Relaxed structures from a DFT study of RhCp(CO) adsorbed on Al/Rh-terminated RhAl(110)

They can include metastable forms and reference structures, such as a clean host or a free molecule. Learned potentials proposed many of the starting structures, and made any amorphous part.

A slab (Al32C6H5ORh33), relaxed in rev-vdW-DF2 with the first 32 atoms held:
77
Lattice="10.3569 0 0 -3.4523 9.7646 0 0 0 25" pbc="T T F"
Rh 0.863 1.221 6
Al 3.452 1.221 6
Rh 6.042 1.221 6
Al 8.631 1.221 6
Al 0 3.662 6
Rh 2.589 3.662 6
Al 5.178 3.662 6
Rh 7.768 3.662 6
Rh -0.863 6.103 6
Al 1.726 6.103 6
Rh 4.315 6.103 6
Al 6.905 6.103 6
Al -1.726 8.544 6
Rh 0.863 8.544 6
Al 3.452 8.544 6
Rh 6.042 8.544 6
Al 0 0 8.114
Rh 2.589 0 8.114
Al 5.178 0 8.114
Rh 7.768 0 8.114
Rh -0.863 2.441 8.114
Al 1.726 2.441 8.114
Rh 4.315 2.441 8.114
Al 6.905 2.441 8.114
Al -1.726 4.882 8.114
Rh 0.863 4.882 8.114
Al 3.452 4.882 8.114
Rh 6.042 4.882 8.114
Rh -2.589 7.324 8.114
Al 0 7.324 8.114
Rh 2.589 7.324 8.114
Al 5.179 7.324 8.114
Rh 0.862 1.22 10.196
Al 3.461 1.226 10.246
Rh 6.063 1.205 10.201
Al 0.005 3.672 10.236
Rh 2.596 3.657 10.181
Al 5.177 3.652 10.246
Rh 7.766 3.664 10.18
Rh -0.904 6.132 10.214
Al 1.718 6.095 10.236
Rh 4.316 6.104 10.196
Rh 0.86 8.545 10.18
Rh 6.065 8.528 10.204
Al 8.637 1.215 10.254
Al 6.889 6.093 10.252
Al 3.46 8.54 10.254
Al -1.722 8.562 10.252
Rh 2.616 0.013 12.246
Rh -0.859 2.483 12.239
Rh 0.861 4.884 12.241
Rh 6.039 4.853 12.247
Rh 2.551 7.306 12.238
Rh 7.755 0.009 12.279
Rh 4.322 2.437 12.258
Al 0.021 0.091 12.411
Al 6.906 2.443 12.424
Al 1.744 2.471 12.446
Al -1.707 4.871 12.42
Al 3.43 4.856 12.446
Rh -2.566 7.308 12.38
Al 0.018 7.309 12.419
Al 5.101 7.273 12.413
Al 1.725 9.763 12.422
Rh 6.154 8.467 14.308
C -2.541 7.301 14.385
H 7.145 0.381 14.956
O -1.907 6.862 15.281
C 4.514 9.594 15.405
H 9.552 1.413 15.649
H 3.63 7.543 15.706
C 9.228 0.389 15.818
C 4.465 8.226 15.848
C 5.691 7.941 16.497
C 6.501 9.134 16.48
H 5.981 6.986 16.929
H -2.856 9.225 16.897

A slab (Al32C6H5ORh33), relaxed in rev-vdW-DF2 with the first 32 atoms held:
77
Lattice="10.3569 0 0 -3.4523 9.7646 0 0 0 25" pbc="T T F"
Rh 0.863 1.221 6
Al 3.452 1.221 6
Rh 6.042 1.221 6
Al 8.631 1.221 6
Al 0 3.662 6
Rh 2.589 3.662 6
Al 5.178 3.662 6
Rh 7.768 3.662 6
Rh -0.863 6.103 6
Al 1.726 6.103 6
Rh 4.315 6.103 6
Al 6.905 6.103 6
Al -1.726 8.544 6
Rh 0.863 8.544 6
Al 3.452 8.544 6
Rh 6.042 8.544 6
Al 0 0 8.114
Rh 2.589 0 8.114
Al 5.178 0 8.114
Rh 7.768 0 8.114
Rh -0.863 2.441 8.114
Al 1.726 2.441 8.114
Rh 4.315 2.441 8.114
Al 6.905 2.441 8.114
Al -1.726 4.882 8.114
Rh 0.863 4.882 8.114
Al 3.452 4.882 8.114
Rh 6.042 4.882 8.114
Rh -2.589 7.324 8.114
Al 0 7.324 8.114
Rh 2.589 7.324 8.114
Al 5.179 7.324 8.114
Rh 0.862 1.22 10.196
Al 3.461 1.226 10.246
Rh 6.063 1.205 10.201
Al 0.006 3.672 10.236
Rh 2.597 3.657 10.181
Al 5.177 3.652 10.246
Rh 7.766 3.664 10.18
Rh -0.903 6.131 10.214
Al 1.719 6.095 10.236
Rh 4.316 6.105 10.197
Rh 0.861 8.545 10.18
Rh 6.065 8.528 10.204
Al 8.637 1.215 10.254
Al 6.889 6.094 10.252
Al 3.46 8.54 10.255
Al -1.722 8.562 10.252
Rh 2.616 0.012 12.247
Rh -0.858 2.483 12.238
Rh 0.862 4.884 12.241
Rh 6.039 4.853 12.246
Rh 2.551 7.306 12.239
Rh 7.755 0.009 12.28
Rh 4.322 2.437 12.259
Al 0.023 0.09 12.408
Al 6.906 2.443 12.423
Al 1.745 2.471 12.446
Al -1.706 4.87 12.418
Al 3.431 4.856 12.446
Rh -2.566 7.306 12.379
Al 0.017 7.309 12.42
Al 5.1 7.274 12.416
Al 1.725 9.763 12.424
Rh 6.159 8.471 14.309
C -2.558 7.273 14.383
H 7.182 0.425 14.961
O -1.94 6.81 15.279
C 4.546 9.631 15.409
H 9.607 1.43 15.632
H 3.636 7.594 15.73
C 9.27 0.411 15.81
C 4.481 8.266 15.862
C 5.707 7.969 16.504
C 6.534 9.15 16.473
H 5.988 7.013 16.94
H -2.82 9.231 16.884

A slab (Al32C6H5ORh33), relaxed in rev-vdW-DF2 with the first 32 atoms held:
77
Lattice="10.3569 0 0 -3.4523 9.7646 0 0 0 25" pbc="T T F"
Rh 0.863 1.221 6
Al 3.452 1.221 6
Rh 6.042 1.221 6
Al 8.631 1.221 6
Al 0 3.662 6
Rh 2.589 3.662 6
Al 5.178 3.662 6
Rh 7.768 3.662 6
Rh -0.863 6.103 6
Al 1.726 6.103 6
Rh 4.315 6.103 6
Al 6.905 6.103 6
Al -1.726 8.544 6
Rh 0.863 8.544 6
Al 3.452 8.544 6
Rh 6.042 8.544 6
Al 0 0 8.114
Rh 2.589 0 8.114
Al 5.178 0 8.114
Rh 7.768 0 8.114
Rh -0.863 2.441 8.114
Al 1.726 2.441 8.114
Rh 4.315 2.441 8.114
Al 6.905 2.441 8.114
Al -1.726 4.882 8.114
Rh 0.863 4.882 8.114
Al 3.452 4.882 8.114
Rh 6.042 4.882 8.114
Rh -2.589 7.324 8.114
Al 0 7.324 8.114
Rh 2.589 7.324 8.114
Al 5.179 7.324 8.114
Rh 0.863 1.223 10.196
Rh 6.001 1.249 10.214
Al 8.623 1.212 10.237
Rh 2.612 3.646 10.204
Rh 7.765 3.662 10.181
Rh -0.841 6.088 10.2
Rh 4.314 6.102 10.196
Al 6.913 6.108 10.246
Al -1.728 8.534 10.245
Rh 0.862 8.547 10.18
Rh 6.049 8.539 10.181
Al 3.458 8.554 10.236
Al 3.436 1.212 10.252
Al 0.007 3.658 10.254
Al 5.183 3.68 10.252
Al 1.733 6.097 10.254
Rh 7.766 0.002 12.241
Rh 9.455 2.424 12.239
Rh 6.068 4.894 12.247
Rh 2.594 7.365 12.238
Rh -0.867 9.735 12.246
Rh 0.851 4.892 12.279
Rh -2.583 7.319 12.258
Al 1.646 2.391 12.413
Rh 4.336 2.423 12.38
Al 6.92 2.427 12.421
Al 8.63 4.881 12.425
Al 3.475 4.971 12.411
Al 0.001 7.326 12.421
Al 5.197 7.353 12.445
Al 6.883 9.738 12.446
Al 1.746 9.752 12.418
Rh 2.699 3.585 14.308
C 4.331 2.379 14.385
H 0.316 5.373 14.954
O 4.94 1.905 15.281
C 1.106 4.778 15.404
H 0.124 2.765 15.663
H 2.759 6.283 15.691
C 0.988 3.406 15.825
C 2.385 5.272 15.84
C 2.191 3.055 16.485
C 3.056 4.209 16.492
H 2.431 2.082 16.906
H 4.054 4.248 16.922

A slab (Al32C6H5ORh33), relaxed in rev-vdW-DF2 with the first 32 atoms held:
77
Lattice="10.3569 0 0 -3.4523 9.7646 0 0 0 25" pbc="T T F"
Rh 0.863 1.221 6
Al 3.452 1.221 6
Rh 6.042 1.221 6
Al 8.631 1.221 6
Al 0 3.662 6
Rh 2.589 3.662 6
Al 5.178 3.662 6
Rh 7.768 3.662 6
Rh -0.863 6.103 6
Al 1.726 6.103 6
Rh 4.315 6.103 6
Al 6.905 6.103 6
Al -1.726 8.544 6
Rh 0.863 8.544 6
Al 3.452 8.544 6
Rh 6.042 8.544 6
Al 0 0 8.114
Rh 2.589 0 8.114
Al 5.178 0 8.114
Rh 7.768 0 8.114
Rh -0.863 2.441 8.114
Al 1.726 2.441 8.114
Rh 4.315 2.441 8.114
Al 6.905 2.441 8.114
Al -1.726 4.882 8.114
Rh 0.863 4.882 8.114
Al 3.452 4.882 8.114
Rh 6.042 4.882 8.114
Rh -2.589 7.324 8.114
Al 0 7.324 8.114
Rh 2.589 7.324 8.114
Al 5.179 7.324 8.114
Rh 0.875 1.218 10.179
Rh 6.044 1.217 10.213
Rh 2.607 3.641 10.196
Al 0.004 3.668 10.23
Rh 7.751 3.678 10.197
Rh -0.871 6.107 10.175
Al 1.715 6.102 10.237
Rh 4.338 6.088 10.185
Al -1.727 8.542 10.238
Al 3.445 8.535 10.248
Rh 0.863 8.552 10.194
Rh 6.019 8.561 10.196
Al 3.464 1.229 10.282
Al 8.642 1.225 10.253
Al 5.177 3.654 10.295
Al 6.908 6.109 10.262
Rh -0.818 2.465 12.229
Rh 0.842 4.875 12.24
Rh -2.582 7.332 12.248
Rh 2.585 7.296 12.235
Al 6.987 2.476 12.334
Al 3.374 4.902 12.342
Rh -0.888 9.759 12.257
Al 0.029 0.004 12.407
Al 1.735 2.451 12.434
Rh 4.33 2.523 12.42
Al -1.72 4.906 12.439
Rh 6.024 4.867 12.38
Al -0.01 7.294 12.436
Al 5.196 7.295 12.37
Al 1.664 9.729 12.393
Rh 4.39 9.694 12.359
Rh 6.251 1.164 14.169
C 4.399 3.515 14.516
C 4.327 9.754 14.459
C 5.549 4.447 14.588
H 3.394 3.929 14.683
H 5.386 5.523 14.723
C 4.772 2.333 15.299
O 4.909 9.242 15.349
C 6.544 3.817 15.404
H 4.025 1.636 15.681
H 7.5 4.269 15.67
C 6.069 2.583 15.892
H 6.535 2.01 16.693

A slab (Al32C6H5ORh33), relaxed in rev-vdW-DF2 with the first 32 atoms held:
77
Lattice="10.3569 0 0 -3.4523 9.7646 0 0 0 25" pbc="T T F"
Rh 0.863 1.221 6
Al 3.452 1.221 6
Rh 6.042 1.221 6
Al 8.631 1.221 6
Al 0 3.662 6
Rh 2.589 3.662 6
Al 5.178 3.662 6
Rh 7.768 3.662 6
Rh -0.863 6.103 6
Al 1.726 6.103 6
Rh 4.315 6.103 6
Al 6.905 6.103 6
Al -1.726 8.544 6
Rh 0.863 8.544 6
Al 3.452 8.544 6
Rh 6.042 8.544 6
Al 0 0 8.114
Rh 2.589 0 8.114
Al 5.178 0 8.114
Rh 7.768 0 8.114
Rh -0.863 2.441 8.114
Al 1.726 2.441 8.114
Rh 4.315 2.441 8.114
Al 6.905 2.441 8.114
Al -1.726 4.882 8.114
Rh 0.863 4.882 8.114
Al 3.452 4.882 8.114
Rh 6.042 4.882 8.114
Rh -2.589 7.324 8.114
Al 0 7.324 8.114
Rh 2.589 7.324 8.114
Al 5.179 7.324 8.114
Rh 0.889 1.211 10.195
Rh 6.034 1.219 10.193
Al 8.629 1.232 10.237
Al -0.005 3.657 10.23
Rh 2.596 3.652 10.178
Al 5.18 3.664 10.238
Rh 7.761 3.668 10.175
Rh -0.883 6.114 10.197
Rh 4.293 6.119 10.196
Rh 0.868 8.544 10.212
Rh 6.064 8.528 10.185
Al 3.459 8.554 10.248
Al 3.449 1.208 10.281
Al 1.726 6.091 10.253
Al 6.901 6.098 10.263
Al -1.718 8.548 10.295
Rh 7.793 0.014 12.235
Rh -0.863 2.465 12.24
Rh 0.856 4.833 12.229
Rh 6.037 4.874 12.248
Al 10.313 0.068 12.342
Rh 4.313 2.468 12.256
Al -0.004 7.235 12.333
Al 5.193 0.072 12.392
Al 1.72 2.431 12.433
Al 6.93 2.461 12.436
Al 3.459 4.855 12.407
Al 8.611 4.87 12.44
Rh -2.579 7.348 12.381
Rh 2.682 7.278 12.359
Al 5.213 7.317 12.371
Rh -0.933 9.726 12.418
Rh 0.988 8.368 14.168
C 2.609 7.325 14.46
C -1.839 9.34 14.513
C -2.329 7.944 14.588
H 0.885 0.382 14.681
H 6.96 7.735 14.725
O 3.291 6.955 15.348
C -0.601 9.388 15.297
C -1.402 7.222 15.408
H 3.26 0.562 15.672
H -1.505 6.17 15.677
C -0.401 8.086 15.897
H 0.293 7.843 16.701
